Relaxed surfaces of Ga2MgSiN4 (Pmn21)

Miller indices refer to the conventional cell with roughly a = 6.4 Å, b = 5.4 Å, c = 5.1 Å. A slab's termination, or an adsorbate's site, needn't be the most stable one. Unless it was free, the lattice is the bulk crystal's, which may come from another functional.

A (101) slab (24 Ga, 12 Mg, 48 N and 12 Si atoms), relaxed in r2SCAN with the first 36 atoms held:
96
Lattice="8.1805 0 0 0 10.7741 0 0 0 26.2748" pbc="T T F"
Mg 6.567 0.862 11.145
Mg 2.477 4.525 11.145
Mg 6.567 6.249 11.145
Mg 2.477 9.912 11.145
N 2.008 1.061 11.735
N 6.098 4.326 11.735
N 2.008 6.448 11.735
N 6.098 9.713 11.735
Ga 3.762 1.778 12.116
Ga 7.853 3.609 12.116
Ga 3.762 7.165 12.116
Ga 7.853 8.996 12.116
N 7.609 1.767 12.69
N 3.518 3.62 12.69
N 7.609 7.155 12.69
N 3.518 9.007 12.69
Si 0.922 0.962 13.101
Si 5.012 4.425 13.101
Si 0.922 6.349 13.101
Si 5.012 9.812 13.101
N 4.707 0.728 13.485
N 0.617 4.659 13.485
N 4.707 6.115 13.485
N 0.617 10.046 13.485
Ga 6.253 1.778 14.097
Ga 2.163 3.609 14.097
Ga 6.253 7.165 14.097
Ga 2.163 8.996 14.097
N 1.659 1.767 14.464
N 5.749 3.62 14.464
N 1.659 7.155 14.464
N 5.749 9.007 14.464
Mg 3.399 0.862 15.13
Mg 7.489 4.525 15.13
Mg 3.399 6.249 15.13
Mg 7.489 9.912 15.13
Mg 1.221 1.286 7.537
Mg 5.311 9.488 7.537
N 5.206 0.759 7.74
N 0.92 3.622 7.697
N 5.01 7.152 7.697
N 1.116 10.015 7.74
Ga 6.586 1.787 8.359
Ga 2.637 3.681 8.352
Ga 6.727 7.093 8.352
Ga 2.496 8.987 8.359
N 6.58 3.582 8.741
N 2.49 7.193 8.741
N 2.691 1.791 8.79
N 6.781 8.983 8.79
Si 8.127 4.256 8.975
Si 4.037 6.518 8.975
Si 4.13 0.899 9.074
Si 0.04 9.875 9.074
N 3.767 4.768 9.401
N 7.858 6.006 9.401
N 7.896 0.812 9.457
N 3.806 9.962 9.457
Ga 5.271 3.676 10.075
Ga 1.181 7.098 10.075
Ga 1.258 1.832 10.159
Ga 5.349 8.942 10.159
N 4.839 1.757 10.472
N 0.731 3.648 10.494
N 4.821 7.126 10.494
N 0.749 9.017 10.472
N 2.941 4.355 15.713
N 7.031 6.419 15.713
N 6.973 1.108 15.782
N 2.883 9.666 15.782
Ga 0.577 1.705 16.095
Ga 4.674 3.641 16.054
Ga 0.584 7.133 16.054
Ga 4.667 9.07 16.095
N 4.355 1.797 16.66
N 0.463 3.601 16.694
N 4.554 7.174 16.694
N 0.265 8.977 16.66
Si 5.86 1.04 17.194
Si 1.966 4.404 17.185
Si 6.056 6.37 17.185
Si 1.77 9.734 17.194
N 1.46 0.641 17.461
N 5.736 4.677 17.503
N 1.646 6.097 17.503
N 5.55 10.133 17.461
Ga 2.795 1.819 17.83
Ga 7.202 3.437 17.843
Ga 3.112 7.337 17.843
Ga 6.885 8.955 17.83
N 2.754 3.562 18.47
N 6.845 7.212 18.47
N 6.278 2.034 18.551
N 2.188 8.74 18.551
Mg 4.738 3.45 18.815
Mg 0.648 7.325 18.815

A (113) slab (28 Ga, 14 Mg, 56 N and 14 Si atoms), relaxed in r2SCAN with the first 42 atoms held:
112
Lattice="8.3681 0 0 2.0359 13.3738 0 0 0 25.1398" pbc="T T F"
N 1.988 9.569 10.646
Ga 9.298 7.938 10.667
Ga 3.556 0.629 10.923
N 7.405 8.326 11.03
N 2.785 2.397 11.053
Si 6.317 6.944 11.069
N 8.146 1.571 11.185
Mg 2.591 13.033 11.365
N 5.449 0.608 11.454
Ga 3.395 6.02 11.457
N 4.708 7.453 11.517
Ga 8.027 12.108 11.703
Mg 8.831 5.126 11.868
N 1.701 6.773 12.004
Si 5.105 11.18 12.078
N 4.534 12.829 12.056
Ga 5.83 4.126 12.236
N 6.888 5.757 12.215
Ga 2.124 10.191 12.493
Si 2.849 3.132 12.639
N 3.937 4.514 12.599
N 9.721 11.959 12.622
N 6.714 11.133 12.755
Mg 7.491 9.221 12.934
Ga 8.295 2.208 13.026
N 4.017 10.17 13.024
N 1.24 3.641 13.086
Ga 4.559 8.296 13.272
Mg 5.363 1.314 13.437
N 6.601 2.961 13.574
Si 1.637 7.368 13.647
N 9.434 9.017 13.625
Ga 2.362 0.314 13.806
N 3.42 1.945 13.784
Ga 7.024 6.379 14.062
N 0.469 0.702 14.168
N 6.253 8.147 14.192
Si 9.785 12.693 14.208
N 3.246 7.321 14.324
Mg 4.023 5.409 14.504
N 8.917 6.358 14.593
Ga 6.863 11.77 14.595
Mg 0.578 3.477 7.164
N 1.771 5.022 7.217
N 4.474 10.873 7.339
N 7.004 3.794 7.475
Si 5.078 9.399 7.688
Ga 5.832 2.462 7.77
N 3.996 2.515 7.926
N 9.733 10.091 7.876
Ga 2.106 8.457 7.982
N 3.969 8.132 8.125
N 6.626 9.048 8.104
Si 2.902 1.358 8.259
N 1.244 1.734 8.275
Mg 7.545 7.342 8.285
Ga 8.341 0.385 8.645
N 6.565 0.958 8.827
Si 1.677 5.47 8.819
Ga 4.533 6.471 8.763
Mg 7.349 12.712 8.808
N 9.452 7.126 8.901
Ga 4.324 11.69 8.998
N 5.412 13.323 9.046
Ga 7.075 4.434 9.272
N 6.269 6.201 9.445
Si 9.769 10.744 9.43
N 2.488 12.171 9.478
N 3.259 5.411 9.613
Mg 4.012 3.534 9.787
Ga 6.881 9.821 9.846
N 8.951 4.481 9.879
N 8.17 11.27 9.936
Ga 1.07 2.665 10.213
N 5.967 3.265 10.442
Mg 3.931 9.004 10.419
N 5.174 10.608 10.421
Si 6.516 1.621 10.524
N 8.17 13.176 14.632
Ga 1.03 4.5 14.846
Mg 3.959 10.875 14.92
N 5.152 12.458 15.084
Si 6.459 3.532 15.239
N 5.945 5.204 15.158
N 2.013 11.506 15.327
Ga 9.373 9.873 15.416
Ga 3.531 2.479 15.723
N 2.747 4.28 15.743
N 7.46 10.214 15.75
Si 6.372 8.807 15.823
N 8.086 3.559 15.914
N 5.39 2.49 16.079
Mg 0.494 1.707 16.221
Ga 3.464 7.851 16.16
N 4.729 9.33 16.187
Ga 5.892 0.688 16.546
N 2.408 1.247 16.634
Si 5.066 13.035 16.773
N 2 8.974 16.902
Ga 5.913 6.082 16.984
N 6.943 7.708 16.972
Ga 2.207 12.505 17.026
Si 2.682 5.307 17.092
N 3.998 6.342 17.231
Mg 8.924 7.457 17.202
N 7.581 0.58 17.341
Ga 3.526 10.12 17.421
N 6.63 12.949 17.42
Ga 7.963 4.704 17.486
Mg 7.217 11.131 17.513
N 3.884 11.921 17.618
N 1.223 5.625 17.801

A (012) slab (20 Ga, 10 Mg, 40 N and 10 Si atoms), relaxed in r2SCAN with the first 29 atoms held:
80
Lattice="6.4034 0 0 0 11.9163 0 0 0 25.8272" pbc="T T F"
N 3.202 0.638 10.969
Ga 1.611 11.399 10.981
Ga 4.793 11.399 10.981
N 0 0.47 11.391
N 1.425 5.707 11.52
N 4.979 5.707 11.52
Ga 1.591 3.786 11.763
Ga 4.813 3.786 11.763
Si 3.202 9.003 12.106
Mg 0 8.933 12.19
N 1.777 9.991 12.311
N 4.626 9.991 12.311
N 0 3.043 12.648
N 3.202 3.476 12.787
Si 0 1.305 12.927
Mg 3.202 1.415 12.927
Ga 1.611 6.529 13.282
Ga 4.793 6.529 13.282
N 3.202 7.684 13.271
N 0 7.516 13.693
N 1.425 0.837 13.821
N 4.979 0.837 13.821
Ga 1.591 10.831 14.064
Ga 4.813 10.831 14.064
Si 3.202 4.132 14.407
Mg 0 4.062 14.491
N 1.777 5.12 14.612
N 4.626 5.12 14.612
N 0 10.089 14.95
Ga 1.483 2.048 7.532
Mg 6.396 6.907 7.738
N 4.637 7.748 7.738
N 1.746 7.757 7.718
Si 3.188 6.99 7.851
N 0.042 0.92 8.035
N 3.104 1.367 8.152
Mg 3.258 11.358 8.379
Ga 1.53 4.263 8.556
N 3.144 5.416 8.557
Si 0.057 11.312 8.6
Ga 4.711 4.475 8.97
N 6.381 5.336 9.054
N 1.478 10.561 9.144
N 5.016 10.589 9.141
Ga 1.595 8.66 9.421
Ga 4.828 8.672 9.421
Si 3.164 1.946 9.748
Mg 6.353 1.925 9.913
N 4.596 2.947 10.01
N 1.754 2.961 10.026
N 0.008 7.919 10.307
N 3.214 8.371 10.45
Si 0.013 6.188 10.641
Mg 3.178 6.342 10.762
N 3.216 10.499 15.048
Si 6.395 8.34 15.236
Mg 3.189 8.428 15.291
Ga 4.763 1.686 15.532
N 3.205 2.805 15.549
Ga 1.633 1.664 15.669
N 6.371 2.586 15.971
N 1.406 7.853 16.098
N 4.972 7.86 16.091
Ga 1.595 5.929 16.45
Ga 4.756 5.95 16.471
Si 3.141 11.117 16.712
N 1.782 0.203 16.846
N 4.617 0.171 16.913
Mg 0.055 11.121 16.925
N 6.378 5.141 17.101
N 3.169 5.759 17.417
Si 6.389 3.468 17.506
Ga 1.525 8.856 17.746
Ga 4.847 8.875 17.727
Mg 3.178 3.804 17.789
N 3.182 9.741 17.769
N 1.438 2.95 18.239
Ga 4.69 1.357 18.281
N 6.386 9.622 18.337
N 4.952 3.076 18.45

A (001) slab (12 Ga, 6 Mg, 24 N and 6 Si atoms), relaxed in r2SCAN with the first 24 atoms held:
48
Lattice="5.3871 0 0 0 6.4034 0 0 0 29.4003" pbc="T T F"
Mg 4.525 0 11.497
Ga 1.778 1.611 11.458
Si 4.425 3.202 11.451
Ga 1.778 4.793 11.458
N 0.728 3.202 11.941
N 3.62 1.777 12.059
N 3.62 4.626 12.059
N 1.061 0 12.251
Si 0.962 0 13.996
Ga 3.609 1.591 14.003
Mg 0.862 3.202 14.043
Ga 3.609 4.813 14.003
N 4.659 0 14.486
N 1.767 1.425 14.604
N 1.767 4.979 14.604
N 4.326 3.202 14.796
Ga 1.778 1.611 16.548
Si 4.425 3.202 16.542
Ga 1.778 4.793 16.548
Mg 4.525 0 16.588
N 0.728 3.202 17.032
N 3.62 1.777 17.149
N 3.62 4.626 17.149
N 1.061 0 17.342
N 2.591 0 7.699
Ga 3.586 1.397 8.797
Ga 3.586 5.006 8.797
Si 1.268 0 8.906
Mg 0.873 3.202 9.197
N 4.903 0 9.287
N 1.807 1.498 9.605
N 4.287 3.202 9.557
N 1.807 4.906 9.605
Si 0.96 0 19.091
Ga 3.64 1.597 19.095
Mg 0.853 3.202 19.129
Ga 3.64 4.807 19.095
N 4.672 0 19.578
N 1.772 1.409 19.708
N 1.772 4.995 19.708
N 4.345 3.202 19.845
Ga 1.959 1.843 21.593
Si 4.449 3.202 21.647
Ga 1.959 4.561 21.593
Mg 4.359 0 21.658
N 0.762 3.202 22.036
N 3.686 1.756 22.166
N 3.686 4.647 22.166

A (013) slab (28 Ga, 14 Mg, 56 N and 14 Si atoms), relaxed in r2SCAN with the first 40 atoms held:
112
Lattice="6.4034 0 0 0 16.9441 0 0 0 25.6698" pbc="T T F"
N 3.202 0.217 10.802
Si 0 5.75 11.214
Mg 3.202 5.859 11.228
N 0 7.51 11.173
N 0 16.938 11.197
N 3.202 7.92 11.369
Si 3.202 13.488 11.445
Mg 0 13.407 11.519
N 1.777 14.439 11.783
N 4.626 14.439 11.783
Ga 1.591 3.228 12.016
Ga 4.813 3.228 12.016
N 1.425 5.165 12.036
N 4.979 5.165 12.036
Ga 1.611 10.877 12.275
Ga 4.793 10.877 12.275
N 3.202 12.023 12.42
Si 0 0.612 12.832
Mg 3.202 0.721 12.847
N 0 2.372 12.792
N 0 11.8 12.816
N 3.202 2.782 12.988
Mg 0 8.269 13.138
Si 3.202 8.35 13.064
N 1.777 9.301 13.401
N 4.626 9.301 13.401
Ga 1.591 15.034 13.634
Ga 4.813 15.034 13.634
N 1.425 0.027 13.654
N 4.979 0.027 13.654
Ga 1.611 5.739 13.893
Ga 4.793 5.739 13.893
N 3.202 6.885 14.039
N 0 6.661 14.434
N 0 14.178 14.41
Si 0 12.418 14.451
Mg 3.202 12.527 14.465
N 3.202 14.588 14.606
Si 3.202 3.212 14.682
Mg 0 3.131 14.756
Ga 1.172 1.935 7.485
N 3.205 10.465 7.546
N 0.367 3.622 7.588
Ga 1.712 9.473 7.702
Ga 4.725 9.513 7.687
N 6.241 0.726 7.914
N 0.022 10.152 7.957
N 2.88 1.394 8.07
Mg 3.263 16.399 8.142
Si 6.378 16.12 8.328
Mg 0.024 6.736 8.386
N 4.666 7.709 8.421
Si 3.249 6.802 8.461
N 1.803 7.675 8.451
Ga 4.768 13.433 8.507
N 1.467 15.397 8.716
Ga 5.161 3.974 8.824
N 4.947 15.382 8.816
N 3.302 5.19 8.886
Ga 1.56 4.21 8.995
Ga 1.542 13.562 9.073
Si 0.017 10.878 9.547
N 6.393 12.626 9.516
N 0.017 5.212 9.611
Mg 3.22 11.064 9.576
Si 3.13 1.754 9.736
N 3.207 13.068 9.733
Mg 6.342 1.603 9.916
N 4.602 2.637 10.102
N 1.731 2.675 10.196
N 1.449 10.295 10.354
N 4.982 10.301 10.354
Ga 1.573 8.393 10.501
Ga 4.839 8.399 10.498
Ga 4.77 16.004 10.724
Ga 1.641 16.058 10.763
N 1.765 4.132 14.967
N 4.631 4.139 14.983
N 1.424 11.833 15.233
N 4.971 11.828 15.225
Ga 1.544 9.916 15.3
Ga 4.842 9.909 15.302
Ga 4.76 0.569 15.472
Ga 1.648 0.526 15.559
N 3.207 1.715 15.67
N 0.002 1.466 16.02
N 6.396 9.007 16.017
Si 6.392 7.226 16.1
Mg 3.188 7.358 16.213
N 3.19 9.403 16.176
Mg 0.117 14.885 16.364
Si 3.137 14.952 16.354
N 4.663 15.884 16.549
N 1.8 15.975 16.642
N 1.419 6.645 16.807
N 4.96 6.674 16.828
Ga 1.589 4.78 16.945
Ga 4.741 4.828 16.983
N 3.184 13.491 17.221
Ga 1.571 12.478 17.349
Ga 4.797 12.472 17.277
Si 6.086 2.256 17.494
N 6.384 3.861 17.555
N 6.372 13.385 17.602
N 3.161 4.12 17.724
Si 3.189 10.222 17.678
Mg 3.294 2.188 17.755
Mg 6.39 9.836 17.954
N 1.721 10.751 18.183
N 4.659 10.759 18.163
Ga 5.13 16.569 18.176
N 5.065 1.408 18.548

A (012) slab (20 Ga, 10 Mg, 40 N and 10 Si atoms), relaxed in r2SCAN with the first 29 atoms held:
80
Lattice="6.4034 0 0 0 11.9163 0 0 0 25.4898" pbc="T T F"
Ga 1.591 1.611 10.877
Ga 4.813 1.611 10.877
Si 3.202 6.828 11.22
Mg 0 6.758 11.304
N 1.777 7.816 11.425
N 4.626 7.816 11.425
N 0 0.868 11.763
N 3.202 1.301 11.901
Si 0 11.047 12.042
Mg 3.202 11.157 12.041
Ga 1.611 4.354 12.397
Ga 4.793 4.354 12.397
N 3.202 5.509 12.385
N 0 5.341 12.807
N 1.425 10.578 12.936
N 4.979 10.578 12.936
Ga 1.591 8.656 13.179
Ga 4.813 8.656 13.179
Si 3.202 1.958 13.522
Mg 0 1.887 13.606
N 1.777 2.945 13.727
N 4.626 2.945 13.727
N 0 7.914 14.064
N 3.202 8.347 14.203
Si 0 6.176 14.343
Mg 3.202 6.286 14.343
N 3.202 0.638 14.687
Ga 1.611 11.399 14.698
Ga 4.793 11.399 14.698
N 0 10.62 7.105
N 3.202 11.226 7.209
Mg 3.202 9.311 7.429
Si 0 9.119 7.678
N 3.202 3.358 7.768
Ga 1.699 2.343 7.996
Ga 4.704 2.343 7.996
N 0 3.123 8.179
N 1.461 8.352 8.206
N 4.943 8.352 8.206
Ga 1.551 6.605 8.806
Ga 4.852 6.605 8.806
Mg 0 11.702 8.79
Si 3.202 11.762 8.805
N 1.764 0.792 9.125
N 4.639 0.792 9.125
N 0 5.734 9.403
N 3.202 6.159 9.566
Si 0 3.942 9.695
Mg 3.202 4.097 9.698
N 3.202 10.392 10.037
Ga 1.638 9.301 10.156
Ga 4.765 9.301 10.156
N 0 10.228 10.448
N 1.428 3.56 10.598
N 4.976 3.56 10.598
N 0 0.447 15.042
N 1.428 5.691 15.195
N 4.976 5.691 15.195
Ga 1.551 3.79 15.493
Ga 4.853 3.79 15.493
Si 3.202 8.931 15.861
Mg 0 8.954 15.936
N 1.782 9.964 16.016
N 4.622 9.964 16.016
N 0 2.983 16.346
N 3.202 3.452 16.451
Si 0 1.223 16.651
Mg 3.202 1.469 16.73
N 3.202 7.592 16.912
Ga 1.598 6.577 17.121
Ga 4.805 6.577 17.121
N 0 7.494 17.252
N 1.43 0.8 17.484
N 4.973 0.8 17.484
Ga 1.997 10.992 17.666
Ga 4.407 10.992 17.666
Si 3.202 4.434 17.846
Mg 0 4.068 18.15
N 1.729 5.023 18.263
N 4.674 5.023 18.263

A (112) slab (20 Ga, 10 Mg, 40 N and 10 Si atoms), relaxed in r2SCAN with the first 29 atoms held:
80
Lattice="8.3681 0 0 -1.4321 9.6897 0 0 0 24.9763" pbc="T T F"
Ga 5.991 1.066 10.749
N 3.937 6.914 10.697
N 2.498 1.834 10.981
Si 2.849 5.556 10.96
Si 3.069 0.21 11.269
N 1.24 6.131 11.319
Ga -0.073 4.708 11.492
N 7.685 1.067 11.68
Ga 7.024 8.991 11.838
N 4.678 0.274 11.944
N 6.601 5.54 11.91
Mg 5.363 3.892 12.042
N 3.42 4.571 12.283
Mg 4.023 8.106 12.432
N 0.549 9.057 12.366
Ga 2.362 2.965 12.568
N 0.469 3.407 12.863
Ga 1.091 7.248 12.915
Si 7.749 2.049 13.126
N 5.966 8.017 13.146
Si 6.537 6.392 13.435
N 6.14 2.624 13.485
Ga 4.827 1.2 13.657
N 2.785 7.25 13.846
Ga 3.556 5.483 14.004
N 3.133 2.032 14.076
N -0.222 6.456 14.11
Mg 1.895 0.384 14.208
N -0.048 1.063 14.448
Ga 0.148 2.499 7.465
N 6.692 2.855 7.59
N 4.487 7.391 7.739
N 5.726 7.784 7.656
Mg 5.374 1.433 7.781
Ga 7.115 6.3 7.805
N 3.468 1.875 7.926
N 0.535 6.308 8.018
Mg 4.074 5.408 8.139
Ga 2.383 0.519 8.423
N 0.49 0.661 8.409
Ga 1.064 4.549 8.518
Si 6.276 9.128 8.837
N 5.94 5.258 8.859
Si 6.553 3.64 9.099
N 6.154 0.062 9.152
Ga 3.493 8.297 9.335
N 2.788 4.597 9.464
Ga 3.559 2.794 9.608
N 1.732 9.002 9.719
N -0.225 3.748 9.831
Mg 0.517 7.361 9.802
N 6.883 8.069 10.077
N 5.437 2.864 10.211
Mg 0.551 1.941 10.332
Ga 5.823 6.446 10.435
N 5.45 5.551 14.529
Mg 0.569 4.576 14.583
Ga 5.808 9.152 14.726
N 3.941 9.583 15.042
Ga 5.92 3.729 15.141
N 2.517 4.481 15.315
Si 2.899 8.201 15.334
Si 3.124 2.859 15.636
N 1.26 8.786 15.658
Ga -0.049 7.339 15.836
N 7.699 3.735 15.992
Ga 0.097 2.031 16.236
N 4.687 2.85 16.245
N 6.596 8.143 16.244
Mg 5.29 6.496 16.548
N 3.44 7.232 16.616
Mg 5.567 1.169 16.721
N 1.987 2.019 16.661
Ga 2.312 5.794 16.693
Ga 2.167 0.234 17.099
N 0.532 6.027 17.13
Si 7.599 4.945 17.207
N 7.383 0.973 17.482
Si 6.844 9.296 17.455
N 6.188 5.347 17.878

A (103) slab (28 Ga, 14 Mg, 56 N and 14 Si atoms), relaxed in r2SCAN with the first 42 atoms held:
112
Lattice="5.3871 0 0 0 19.8734 0 0 0 25.5154" pbc="T T F"
Si 0.962 0 10.842
N 1.061 6.637 10.795
Si 4.425 9.937 10.842
N 4.326 16.573 10.795
N 3.62 8.404 11.064
N 1.767 18.34 11.064
Ga 3.609 1.536 11.256
N 0.728 9.811 11.315
Ga 1.778 11.473 11.256
N 4.659 19.748 11.315
Mg 0.862 3.083 11.707
Mg 4.525 13.02 11.707
N 1.767 1.221 11.794
N 3.62 11.158 11.794
Ga 3.609 4.65 12.081
Ga 1.778 14.587 12.081
N 4.326 2.89 12.435
N 1.061 12.827 12.435
Si 0.962 6.19 12.482
Si 4.425 16.126 12.482
N 1.767 4.657 12.705
N 3.62 14.593 12.705
Ga 3.609 7.726 12.896
Ga 1.778 17.662 12.896
N 4.659 6.064 12.956
N 0.728 16.001 12.956
Mg 0.862 9.273 13.347
Mg 4.525 19.209 13.347
N 1.767 7.411 13.434
N 3.62 17.348 13.434
Ga 1.778 0.903 13.721
Ga 3.609 10.84 13.721
Si 4.425 2.443 14.122
N 4.326 9.08 14.075
Si 0.962 12.379 14.122
N 1.061 19.016 14.075
N 3.62 0.91 14.345
N 1.767 10.846 14.345
Ga 1.778 3.979 14.536
Ga 3.609 13.916 14.536
N 0.728 2.317 14.596
N 4.659 12.254 14.596
Ga 3.681 5.753 7.436
Ga 1.706 15.69 7.436
N 4.248 4.061 7.454
N 1.139 13.998 7.454
N 1.854 6.034 7.802
Ga 3.609 9.096 7.771
N 3.533 15.97 7.802
Ga 1.779 19.033 7.771
Si 0.961 7.401 7.946
Si 4.426 17.338 7.946
N 4.66 7.372 7.988
N 0.727 17.309 7.988
Mg 4.548 0.655 8.443
Mg 0.84 10.592 8.443
N 1.748 8.793 8.475
N 3.639 18.73 8.475
N 1.061 0.465 9.119
Ga 1.81 2.204 9.068
Si 4.423 3.741 9.079
N 4.326 10.401 9.119
Ga 3.577 12.141 9.068
Si 0.964 13.678 9.079
N 3.65 2.175 9.402
N 1.737 12.112 9.402
Ga 1.778 5.236 9.606
Ga 3.609 15.173 9.606
N 0.727 3.604 9.661
N 4.66 13.541 9.661
N 3.622 4.934 10.13
N 1.765 14.87 10.13
Mg 4.491 6.794 10.171
Mg 0.896 16.731 10.171
Ga 1.786 8.409 10.506
Ga 3.601 18.346 10.506
N 3.625 3.674 15.03
Mg 4.537 5.495 15.005
N 1.762 13.61 15.03
Mg 0.85 15.432 15.005
Ga 1.746 7.104 15.353
Ga 3.641 17.041 15.353
N 1.068 5.366 15.653
N 4.319 15.302 15.653
Si 4.385 8.652 15.832
Si 1.002 18.589 15.832
N 3.619 7.084 15.971
N 1.768 17.021 15.971
Ga 3.674 0.346 16.159
N 0.71 8.557 16.208
Ga 1.713 10.282 16.159
N 4.677 18.494 16.208
N 3.439 9.701 16.844
N 1.948 19.638 16.844
Mg 1.059 1.673 17.009
Mg 4.328 11.61 17.009
Ga 3.74 3.294 17.089
Ga 1.647 13.231 17.089
N 4.474 1.599 17.265
N 0.913 11.535 17.265
Si 1.061 4.983 17.401
Si 4.326 14.92 17.401
N 1.899 3.484 17.481
N 3.488 13.421 17.481
Ga 3.584 6.073 17.667
Ga 1.803 16.01 17.667
N 4.796 4.753 17.816
Mg 1.983 8.3 17.806
N 0.591 14.69 17.816
Mg 3.404 18.237 17.806
N 1.85 6.323 18.214
N 3.537 16.259 18.214
